Relaxed structures from a DFT study of the reaction NH2* + H* → NH3(g) (recombinative desorption) at an adatom and the nearest rest atom (N-H and Ga-NH2) on otherwise H-covered GaN(0001)-2×2 with N adatoms

They can include metastable forms and reference structures, such as a clean host or a free molecule. Learned potentials proposed many of the starting structures, and made any amorphous part.

A slab (B3F9Ga48H16N52), relaxed in r2SCAN+rVV10 with the first 45 atoms held:
128
Lattice="11.0051 0 0 -5.5026 9.5307 0 0 0 25" pbc="T T F"
F 3.091 1.156 6
F 8.459 2.099 6
F -0.544 3.099 6
F -2.412 4.332 6
F 2.956 5.276 6
F 4.958 6.276 6
F 3.091 7.509 6
F -2.546 8.453 6
F -0.544 9.453 6
B 3.668 0 6.457
B -1.834 3.177 6.457
B 3.668 6.354 6.457
H 9.171 0 6.987
H 0.917 1.588 6.987
H 6.42 1.588 6.987
H 3.668 3.177 6.987
H 0.917 4.765 6.987
H 6.42 4.765 6.987
H -1.834 6.354 6.987
H -4.585 7.942 6.987
H 0.917 7.942 6.987
N 3.668 0 7.997
N 9.171 0 7.997
N 0.917 1.588 7.997
N 6.42 1.588 7.997
N -1.834 3.177 7.997
N 3.668 3.177 7.997
N 0.917 4.765 7.997
N 6.42 4.765 7.997
N -1.834 6.354 7.997
N 3.668 6.354 7.997
N -4.585 7.942 7.997
N 0.917 7.942 7.997
Ga 1.834 0 8.635
Ga 7.337 0 8.635
Ga -0.917 1.588 8.635
Ga 4.586 1.588 8.635
Ga 1.834 3.177 8.635
Ga 7.337 3.177 8.635
Ga -0.917 4.765 8.635
Ga 4.585 4.765 8.635
Ga -3.668 6.354 8.635
Ga 1.834 6.354 8.635
Ga -0.917 7.942 8.635
Ga 4.585 7.942 8.635
N 7.342 0.008 10.573
N 4.589 1.594 10.571
N 10.082 1.583 10.581
N 1.839 3.185 10.572
N 7.336 3.168 10.581
N -0.916 4.771 10.572
N 4.579 4.76 10.579
N 1.832 6.346 10.58
N -3.664 6.36 10.572
N -0.923 7.936 10.579
N 4.587 7.948 10.572
N -3.67 9.522 10.58
Ga 3.676 0.011 11.223
Ga 0.916 1.587 11.198
Ga 6.406 1.589 11.243
Ga -1.828 3.187 11.227
Ga 3.678 3.166 11.239
Ga 0.902 4.768 11.237
Ga 6.418 4.763 11.198
Ga -1.826 6.344 11.242
Ga 3.675 6.363 11.225
Ga 0.916 7.942 11.198
Ga 6.405 7.941 11.237
Ga 3.676 9.521 11.243
N 0.919 1.59 13.112
N 6.419 4.764 13.11
N 0.916 7.947 13.11
N 3.684 0.023 13.179
N 6.394 1.588 13.193
N -1.819 3.197 13.188
N 3.683 3.155 13.188
N 0.889 4.77 13.186
N -1.822 6.335 13.194
N 3.682 6.374 13.185
N 6.392 7.936 13.186
N 3.682 9.511 13.198
Ga 1.83 0.008 13.763
Ga -0.895 1.591 13.786
Ga 1.829 3.17 13.768
Ga 7.329 3.193 13.778
Ga 4.603 4.763 13.784
Ga 7.326 6.334 13.779
Ga 1.825 6.375 13.774
Ga -0.9 7.949 13.785
Ga 1.824 9.516 13.783
Ga 4.584 1.587 13.939
Ga -0.919 4.766 13.93
Ga 4.584 7.939 13.93
N 1.814 0.016 15.659
N -0.861 1.59 15.7
N 1.814 3.162 15.663
N 7.319 3.213 15.68
N 4.624 4.757 15.687
N 7.313 6.309 15.678
N 1.811 6.4 15.674
N -0.879 7.954 15.688
N 1.815 9.496 15.684
N 4.583 1.59 16.108
N -0.92 4.77 16.119
N 4.582 7.94 16.12
Ga 0.958 1.589 16.358
Ga 6.581 1.59 16.446
Ga 1.078 4.778 16.437
Ga 6.416 4.76 16.418
Ga 3.581 6.206 16.447
Ga -1.921 6.505 16.448
Ga -4.424 7.932 16.437
Ga 0.913 7.947 16.418
Ga 9.088 0.143 16.455
Ga 9.088 3.036 16.455
Ga 3.572 3.308 16.472
Ga -1.932 9.403 16.474
N 8.252 1.591 17.669
N 2.74 4.773 17.665
N -2.763 7.939 17.665
H 6.424 4.76 17.995
H 0.922 7.941 17.995
N 1.441 1.59 18.185
H 1.188 0.785 18.746
H 8.244 1.592 18.685
H 1.222 2.417 18.728
H 2.751 4.782 18.681
H -2.753 7.935 18.681
